Relaxed structures from a DFT study of gaseous Ru(OH); name: hydroxoruthenium

They can include metastable forms and fragments. An ion may have rearranged or come apart. Learned potentials proposed many of the starting structures.

The neutral form of Ru(OH) (1 H, 1 O and 1 Ru atoms, quartet), relaxed in ωB97X-D3(BJ):
3
pbc="F F F"
Ru -0.654 0.424 -1.213
O 0.016 0.15 0.549
H 0.639 -0.574 0.664

The cation of Ru(OH) (1 H, 1 O and 1 Ru atoms, charge +1, quintet), relaxed in ωB97X-D3(BJ):
3
pbc="F F F"
Ru -0.718 0.478 -1.199
O 0.041 0.068 0.404
H 0.677 -0.546 0.795

The anion of Ru(OH) (1 H, 1 O and 1 Ru atoms, charge -1, quintet), relaxed in ωB97X-D3(BJ):
3
pbc="F F F"
Ru -0.662 0.4 -1.282
O 0.036 0.177 0.601
H 0.626 -0.577 0.682
